Relaxed structures from a DFT study of cyclo[CH2CH2CHCHCH] adsorbed on Si-terminated NiSi2(111)

They can include metastable forms and reference structures, such as a clean host or a free molecule. Learned potentials proposed many of the starting structures, and made any amorphous part.

A slab (C5H7Ni36Si72), relaxed in rev-vdW-DF2 with the first 54 atoms held:
120
Lattice="11.5344 0 0 -5.7672 9.9891 0 0 0 27.5" pbc="T T F"
Si 0 2.22 6
Si 3.845 2.22 6
Si 7.69 2.22 6
Si -1.922 5.55 6
Si 1.922 5.55 6
Si 5.767 5.55 6
Si -3.845 8.879 6
Si 0 8.879 6
Si 3.845 8.879 6
Ni 1.922 1.11 6.785
Ni 5.767 1.11 6.785
Ni 9.612 1.11 6.785
Ni 0 4.44 6.785
Ni 3.845 4.44 6.785
Ni 7.69 4.44 6.785
Ni -1.922 7.769 6.785
Ni 1.922 7.769 6.785
Ni 5.767 7.769 6.785
Si 0 0 7.57
Si 3.845 0 7.57
Si 7.69 0 7.57
Si -1.922 3.33 7.57
Si 1.922 3.33 7.57
Si 5.767 3.33 7.57
Si -3.845 6.659 7.57
Si 0 6.659 7.57
Si 3.845 6.659 7.57
Si 1.922 1.11 9.139
Si 5.767 1.11 9.139
Si 9.612 1.11 9.139
Si 0 4.44 9.139
Si 3.845 4.44 9.139
Si 7.69 4.44 9.139
Si -1.922 7.769 9.139
Si 1.922 7.769 9.139
Si 5.767 7.769 9.139
Ni 0 0 9.924
Ni 3.845 0 9.924
Ni 7.69 0 9.924
Ni -1.922 3.33 9.924
Ni 1.922 3.33 9.924
Ni 5.767 3.33 9.924
Ni -3.845 6.659 9.924
Ni 0 6.659 9.924
Ni 3.845 6.659 9.924
Si 0 2.22 10.709
Si 3.845 2.22 10.709
Si 7.69 2.22 10.709
Si -1.922 5.55 10.709
Si 1.922 5.55 10.709
Si 5.767 5.55 10.709
Si -3.845 8.879 10.709
Si 0 8.879 10.709
Si 3.845 8.879 10.709
Si 1.96 3.336 12.273
Si 5.812 3.321 12.284
Si 9.62 3.311 12.267
Si -3.823 6.624 12.269
Si 0.033 6.643 12.283
Si 3.876 6.644 12.282
Si -1.868 9.964 12.275
Si 1.954 9.967 12.283
Si 5.778 9.959 12.265
Ni -0.002 2.219 13.033
Ni -1.901 5.522 13.049
Ni -3.814 8.822 13.039
Ni 3.907 2.217 13.063
Ni 7.724 2.192 13.09
Ni 1.959 5.536 13.07
Ni 5.799 5.537 13.089
Ni 0.038 8.859 13.072
Ni 3.882 8.861 13.068
Si 1.943 1.086 13.547
Si 0.029 4.434 13.836
Si -1.878 7.734 13.833
Si 5.814 1.079 13.89
Si 9.648 1.082 13.886
Si 3.882 4.434 13.883
Si 7.721 4.416 13.873
Si 1.967 7.754 13.877
Si 5.798 7.752 13.891
Si 0.067 2.196 15.418
Si -1.866 5.514 15.429
Si -3.772 8.847 15.423
Si 3.974 2.232 15.478
Si 7.77 2.17 15.484
Si 1.982 5.535 15.48
Si 5.822 5.554 15.482
Si 0.072 8.845 15.483
Si 3.903 8.85 15.475
Ni 2.05 1.113 15.707
Ni 0.055 4.414 16.13
Ni -1.855 7.725 16.125
Ni 5.841 1.065 16.217
Ni 9.727 1.067 16.21
Ni 3.901 4.435 16.202
Ni 7.746 4.407 16.179
Ni 1.989 7.744 16.184
Ni 5.846 7.799 16.217
Si 3.784 0 16.881
Si 0.288 0.112 16.945
Si 1.949 3.178 16.867
Si -1.843 3.303 16.895
Si 5.825 3.302 16.923
Si -3.772 6.641 16.89
Si 0.049 6.622 16.9
Si 3.919 6.657 16.934
Si 2.011 9.961 16.937
C 1.394 0.735 18.472
C 2.805 0.075 18.588
C 1.704 2.277 18.589
H -3.047 9.003 18.878
H 3.78 2.941 18.956
H 0.856 2.793 19.066
H 0.844 0.455 19.396
C 2.992 2.358 19.464
H 4.566 0.827 19.701
C 3.468 0.908 19.696
H 2.794 2.876 20.414
H 3.11 0.543 20.674

A slab (C5H7Ni36Si72), relaxed in rev-vdW-DF2 with the first 54 atoms held:
120
Lattice="11.5344 0 0 -5.7672 9.9891 0 0 0 27.5" pbc="T T F"
Si 0 2.22 6
Si 3.845 2.22 6
Si 7.69 2.22 6
Si -1.922 5.55 6
Si 1.922 5.55 6
Si 5.767 5.55 6
Si -3.845 8.879 6
Si 0 8.879 6
Si 3.845 8.879 6
Ni 1.922 1.11 6.785
Ni 5.767 1.11 6.785
Ni 9.612 1.11 6.785
Ni 0 4.44 6.785
Ni 3.845 4.44 6.785
Ni 7.69 4.44 6.785
Ni -1.922 7.769 6.785
Ni 1.922 7.769 6.785
Ni 5.767 7.769 6.785
Si 0 0 7.57
Si 3.845 0 7.57
Si 7.69 0 7.57
Si -1.922 3.33 7.57
Si 1.922 3.33 7.57
Si 5.767 3.33 7.57
Si -3.845 6.659 7.57
Si 0 6.659 7.57
Si 3.845 6.659 7.57
Si 1.922 1.11 9.139
Si 5.767 1.11 9.139
Si 9.612 1.11 9.139
Si 0 4.44 9.139
Si 3.845 4.44 9.139
Si 7.69 4.44 9.139
Si -1.922 7.769 9.139
Si 1.922 7.769 9.139
Si 5.767 7.769 9.139
Ni 0 0 9.924
Ni 3.845 0 9.924
Ni 7.69 0 9.924
Ni -1.922 3.33 9.924
Ni 1.922 3.33 9.924
Ni 5.767 3.33 9.924
Ni -3.845 6.659 9.924
Ni 0 6.659 9.924
Ni 3.845 6.659 9.924
Si 0 2.22 10.709
Si 3.845 2.22 10.709
Si 7.69 2.22 10.709
Si -1.922 5.55 10.709
Si 1.922 5.55 10.709
Si 5.767 5.55 10.709
Si -3.845 8.879 10.709
Si 0 8.879 10.709
Si 3.845 8.879 10.709
Si -1.89 3.31 12.278
Si 1.954 3.309 12.274
Si 5.801 3.307 12.273
Si -3.812 6.638 12.273
Si 0.031 6.64 12.274
Si 3.877 6.637 12.264
Si -5.734 9.972 12.273
Si -1.889 9.971 12.277
Si 1.956 9.973 12.274
Ni 0.035 2.199 13.068
Ni 3.881 2.203 13.062
Ni 7.725 2.2 13.069
Ni -1.888 5.529 13.065
Ni 1.962 5.531 13.057
Ni 5.796 5.527 13.059
Ni -3.813 8.855 13.057
Ni 0.039 8.86 13.061
Ni 3.88 8.85 13.054
Si 1.962 1.086 13.849
Si 9.649 1.083 13.835
Si 0.039 4.419 13.836
Si 7.725 4.419 13.841
Si 5.803 7.744 13.849
Si -1.884 7.75 13.849
Si 5.803 1.09 13.856
Si 3.879 4.417 13.861
Si 1.961 7.746 13.851
Si 3.902 2.192 15.448
Si 1.977 5.514 15.434
Si 5.817 5.51 15.437
Si -3.794 8.843 15.437
Si 0.061 8.849 15.443
Si 3.899 8.845 15.429
Si 0.057 2.188 15.47
Si 7.747 2.189 15.472
Si -1.869 5.52 15.465
Ni 9.669 1.064 16.117
Ni 0.061 4.415 16.121
Ni 7.737 4.414 16.129
Ni 1.987 1.072 16.151
Ni 5.82 1.075 16.163
Ni 3.894 4.405 16.174
Ni -1.868 7.748 16.155
Ni 1.982 7.736 16.159
Ni 5.818 7.73 16.156
Si -1.861 3.296 16.944
Si 1.949 3.298 16.91
Si 5.831 3.304 16.902
Si -3.794 6.619 16.883
Si 0.054 6.624 16.871
Si 3.898 6.625 16.864
Si -5.718 9.955 16.873
Si -1.869 9.96 16.873
Si 1.992 9.963 16.892
C 9.653 3.253 18.889
H -1.959 5.486 18.885
H 8.68 2.778 19.113
H -0.614 1.401 19.271
C -0.714 2.478 19.41
H 0.38 5.334 19.408
C -1.717 4.646 19.556
C 0.193 3.268 20.012
C -0.253 4.701 20.06
H 1.138 2.92 20.431
H -2.415 4.713 20.405
H -0.175 5.132 21.072

A slab (C5H7Ni36Si72), relaxed in rev-vdW-DF2 with the first 54 atoms held:
120
Lattice="11.5344 0 0 -5.7672 9.9891 0 0 0 27.5" pbc="T T F"
Si 0 2.22 6
Si 3.845 2.22 6
Si 7.69 2.22 6
Si -1.922 5.55 6
Si 1.922 5.55 6
Si 5.767 5.55 6
Si -3.845 8.879 6
Si 0 8.879 6
Si 3.845 8.879 6
Ni 1.922 1.11 6.785
Ni 5.767 1.11 6.785
Ni 9.612 1.11 6.785
Ni 0 4.44 6.785
Ni 3.845 4.44 6.785
Ni 7.69 4.44 6.785
Ni -1.922 7.769 6.785
Ni 1.922 7.769 6.785
Ni 5.767 7.769 6.785
Si 0 0 7.57
Si 3.845 0 7.57
Si 7.69 0 7.57
Si -1.922 3.33 7.57
Si 1.922 3.33 7.57
Si 5.767 3.33 7.57
Si -3.845 6.659 7.57
Si 0 6.659 7.57
Si 3.845 6.659 7.57
Si 1.922 1.11 9.139
Si 5.767 1.11 9.139
Si 9.612 1.11 9.139
Si 0 4.44 9.139
Si 3.845 4.44 9.139
Si 7.69 4.44 9.139
Si -1.922 7.769 9.139
Si 1.922 7.769 9.139
Si 5.767 7.769 9.139
Ni 0 0 9.924
Ni 3.845 0 9.924
Ni 7.69 0 9.924
Ni -1.922 3.33 9.924
Ni 1.922 3.33 9.924
Ni 5.767 3.33 9.924
Ni -3.845 6.659 9.924
Ni 0 6.659 9.924
Ni 3.845 6.659 9.924
Si 0 2.22 10.709
Si 3.845 2.22 10.709
Si 7.69 2.22 10.709
Si -1.922 5.55 10.709
Si 1.922 5.55 10.709
Si 5.767 5.55 10.709
Si -3.845 8.879 10.709
Si 0 8.879 10.709
Si 3.845 8.879 10.709
Si -1.903 3.319 12.275
Si 1.962 3.319 12.275
Si 5.798 3.34 12.279
Si -3.823 6.635 12.274
Si 0.031 6.645 12.286
Si 3.886 6.632 12.274
Si -5.737 9.956 12.273
Si -1.885 9.972 12.284
Si 1.946 9.971 12.284
Ni 0.031 2.202 13.037
Ni 3.89 2.225 13.046
Ni 7.708 2.222 13.045
Ni -3.818 8.841 13.036
Ni 3.883 8.837 13.036
Ni -1.905 5.529 13.055
Ni 1.972 5.529 13.055
Ni 5.803 5.55 13.13
Ni 0.032 8.859 13.065
Si 1.971 1.079 13.759
Si 9.628 1.077 13.759
Si 0.034 4.434 13.789
Si 5.801 1.098 13.859
Si 3.88 4.425 13.914
Si 7.727 4.422 13.915
Si -1.899 7.746 13.866
Si 1.966 7.745 13.868
Si 5.803 7.775 13.946
Si 0.054 2.179 15.395
Si -3.788 8.831 15.447
Si 3.911 2.21 15.455
Si 7.73 2.21 15.457
Si -1.875 5.519 15.469
Si 1.981 5.518 15.47
Si 5.82 5.552 15.534
Si 3.897 8.832 15.451
Si 0.055 8.851 15.458
Ni 2.023 1.047 15.991
Ni 9.617 1.046 15.99
Ni 0.053 4.413 16.042
Ni 5.82 1.089 16.161
Ni 3.881 4.412 16.239
Ni 7.761 4.413 16.238
Ni -1.862 7.731 16.169
Ni 1.97 7.73 16.17
Ni 5.822 7.814 16.289
Si -1.77 3.201 16.939
Si 1.874 3.2 16.94
Si 5.82 3.294 16.926
Si 0.05 6.582 16.902
Si -3.78 6.652 16.94
Si 3.884 6.653 16.939
Si -1.888 9.967 16.877
Si 1.99 9.968 16.882
Si 0.053 0.331 17.089
C 0.049 1.654 18.625
C -1.183 2.609 18.703
C 1.279 2.612 18.704
H 2.151 2.082 19.123
H 9.479 2.078 19.118
H -1.134 4.743 19.288
H 1.221 4.747 19.283
H 0.05 1.029 19.54
C -0.73 3.771 19.619
C 0.823 3.774 19.618
H -1.109 3.606 20.639
H 1.204 3.613 20.638

A slab (C5H7Ni36Si72), relaxed in rev-vdW-DF2 with the first 54 atoms held:
120
Lattice="11.5344 0 0 -5.7672 9.9891 0 0 0 27.5" pbc="T T F"
Si 0 2.22 6
Si 3.845 2.22 6
Si 7.69 2.22 6
Si -1.922 5.55 6
Si 1.922 5.55 6
Si 5.767 5.55 6
Si -3.845 8.879 6
Si 0 8.879 6
Si 3.845 8.879 6
Ni 1.922 1.11 6.785
Ni 5.767 1.11 6.785
Ni 9.612 1.11 6.785
Ni 0 4.44 6.785
Ni 3.845 4.44 6.785
Ni 7.69 4.44 6.785
Ni -1.922 7.769 6.785
Ni 1.922 7.769 6.785
Ni 5.767 7.769 6.785
Si 0 0 7.57
Si 3.845 0 7.57
Si 7.69 0 7.57
Si -1.922 3.33 7.57
Si 1.922 3.33 7.57
Si 5.767 3.33 7.57
Si -3.845 6.659 7.57
Si 0 6.659 7.57
Si 3.845 6.659 7.57
Si 1.922 1.11 9.139
Si 5.767 1.11 9.139
Si 9.612 1.11 9.139
Si 0 4.44 9.139
Si 3.845 4.44 9.139
Si 7.69 4.44 9.139
Si -1.922 7.769 9.139
Si 1.922 7.769 9.139
Si 5.767 7.769 9.139
Ni 0 0 9.924
Ni 3.845 0 9.924
Ni 7.69 0 9.924
Ni -1.922 3.33 9.924
Ni 1.922 3.33 9.924
Ni 5.767 3.33 9.924
Ni -3.845 6.659 9.924
Ni 0 6.659 9.924
Ni 3.845 6.659 9.924
Si 0 2.22 10.709
Si 3.845 2.22 10.709
Si 7.69 2.22 10.709
Si -1.922 5.55 10.709
Si 1.922 5.55 10.709
Si 5.767 5.55 10.709
Si -3.845 8.879 10.709
Si 0 8.879 10.709
Si 3.845 8.879 10.709
Si -1.886 3.314 12.268
Si 1.958 3.31 12.28
Si 5.792 3.306 12.284
Si -3.811 6.64 12.268
Si 0.035 6.643 12.27
Si 3.878 6.637 12.269
Si -5.73 9.973 12.277
Si -1.891 9.971 12.28
Si 1.953 9.973 12.27
Ni 3.878 8.859 13.04
Ni 0.033 2.207 13.065
Ni 3.868 2.192 13.097
Ni 7.734 2.205 13.059
Ni -1.886 5.532 13.059
Ni 1.957 5.532 13.06
Ni 5.806 5.531 13.061
Ni -3.806 8.85 13.065
Ni 0.036 8.857 13.059
Si 5.812 1.087 13.831
Si 9.652 1.086 13.849
Si 0.039 4.426 13.842
Si 3.882 4.423 13.845
Si -1.878 7.747 13.849
Si 5.803 7.749 13.849
Si 1.964 7.75 13.84
Si 1.944 1.077 13.857
Si 7.733 4.423 13.853
Si 0.05 2.217 15.444
Si 7.759 2.207 15.437
Si -1.847 5.537 15.438
Si 1.991 5.547 15.448
Si 5.837 5.518 15.439
Si -3.776 8.825 15.442
Si 0.087 8.845 15.447
Si 3.88 8.839 15.4
Si 3.879 2.171 15.493
Ni 5.846 1.088 16.115
Ni 0.078 4.429 16.142
Ni 3.912 4.412 16.141
Ni 1.908 1.032 16.157
Ni 9.672 1.083 16.165
Ni 7.773 4.428 16.16
Ni 1.997 7.749 16.161
Ni 5.822 7.734 16.165
Ni -1.843 7.756 16.157
Si 5.781 9.931 16.818
Si -1.843 3.317 16.899
Si 2.006 3.316 16.909
Si 5.846 3.313 16.875
Si -3.765 6.645 16.902
Si 0.066 6.636 16.907
Si 3.904 6.618 16.89
Si -1.826 9.974 16.909
Si 1.975 9.97 16.89
C 1.883 1.015 18.271
C 3.281 0.458 18.656
C 1.848 2.509 18.651
H 1.101 0.459 18.827
H 4.799 2.039 18.776
H 0.853 2.81 19.017
H -2.574 9.534 19.266
C 4.003 1.599 19.405
C 2.94 2.675 19.718
H 3.375 3.687 19.734
H 4.502 1.232 20.313
H 2.495 2.49 20.71

A slab (C5H7Ni36Si72), relaxed in rev-vdW-DF2 with the first 54 atoms held:
120
Lattice="11.5344 0 0 -5.7672 9.9891 0 0 0 27.5" pbc="T T F"
Si 0 2.22 6
Si 3.845 2.22 6
Si 7.69 2.22 6
Si -1.922 5.55 6
Si 1.922 5.55 6
Si 5.767 5.55 6
Si -3.845 8.879 6
Si 0 8.879 6
Si 3.845 8.879 6
Ni 1.922 1.11 6.785
Ni 5.767 1.11 6.785
Ni 9.612 1.11 6.785
Ni 0 4.44 6.785
Ni 3.845 4.44 6.785
Ni 7.69 4.44 6.785
Ni -1.922 7.769 6.785
Ni 1.922 7.769 6.785
Ni 5.767 7.769 6.785
Si 0 0 7.57
Si 3.845 0 7.57
Si 7.69 0 7.57
Si -1.922 3.33 7.57
Si 1.922 3.33 7.57
Si 5.767 3.33 7.57
Si -3.845 6.659 7.57
Si 0 6.659 7.57
Si 3.845 6.659 7.57
Si 1.922 1.11 9.139
Si 5.767 1.11 9.139
Si 9.612 1.11 9.139
Si 0 4.44 9.139
Si 3.845 4.44 9.139
Si 7.69 4.44 9.139
Si -1.922 7.769 9.139
Si 1.922 7.769 9.139
Si 5.767 7.769 9.139
Ni 0 0 9.924
Ni 3.845 0 9.924
Ni 7.69 0 9.924
Ni -1.922 3.33 9.924
Ni 1.922 3.33 9.924
Ni 5.767 3.33 9.924
Ni -3.845 6.659 9.924
Ni 0 6.659 9.924
Ni 3.845 6.659 9.924
Si 0 2.22 10.709
Si 3.845 2.22 10.709
Si 7.69 2.22 10.709
Si -1.922 5.55 10.709
Si 1.922 5.55 10.709
Si 5.767 5.55 10.709
Si -3.845 8.879 10.709
Si 0 8.879 10.709
Si 3.845 8.879 10.709
Si -1.889 3.311 12.268
Si 1.956 3.31 12.281
Si 5.792 3.307 12.285
Si -3.807 6.641 12.268
Si 0.034 6.643 12.27
Si 3.879 6.638 12.269
Si -5.73 9.973 12.277
Si -1.89 9.973 12.279
Si 1.952 9.973 12.269
Ni 3.878 8.858 13.04
Ni 0.03 2.207 13.065
Ni 3.868 2.192 13.098
Ni 7.728 2.202 13.062
Ni -1.884 5.527 13.059
Ni 1.955 5.533 13.057
Ni 5.811 5.535 13.058
Ni -3.805 8.853 13.065
Ni 0.036 8.859 13.061
Si 5.809 1.086 13.846
Si 0.041 4.424 13.849
Si 3.885 4.426 13.83
Si -1.878 7.744 13.841
Si 1.963 7.751 13.84
Si 5.804 7.751 13.849
Si 1.943 1.079 13.857
Si 9.65 1.085 13.85
Si 7.734 4.421 13.853
Si 0.041 2.213 15.443
Si 7.753 2.2 15.441
Si -1.842 5.527 15.438
Si 1.99 5.548 15.445
Si 5.846 5.521 15.436
Si -3.769 8.829 15.442
Si 0.087 8.846 15.449
Si 3.881 8.837 15.4
Si 3.876 2.178 15.494
Ni 5.834 1.086 16.142
Ni 3.92 4.423 16.114
Ni -1.837 7.748 16.141
Ni 1.902 1.043 16.156
Ni 9.665 1.079 16.166
Ni 0.083 4.419 16.157
Ni 7.776 4.421 16.161
Ni 1.997 7.749 16.161
Ni 5.829 7.738 16.164
Si 5.78 9.934 16.819
Si -1.841 3.311 16.906
Si 2.013 3.325 16.905
Si 5.846 3.312 16.874
Si -3.76 6.639 16.896
Si 0.068 6.634 16.907
Si 3.908 6.62 16.885
Si -1.837 9.972 16.909
Si 1.971 9.967 16.896
C 1.872 1.031 18.269
C 3.148 0.253 18.649
C 2.09 2.52 18.654
H 1 0.633 18.826
H 4.22 3.041 18.776
H -2.858 9.229 19.013
H 1.257 2.902 19.263
C 3.439 2.573 19.404
H 4.929 0.984 19.739
C 3.835 1.114 19.718
H 3.371 3.189 20.312
H 3.45 0.822 20.71
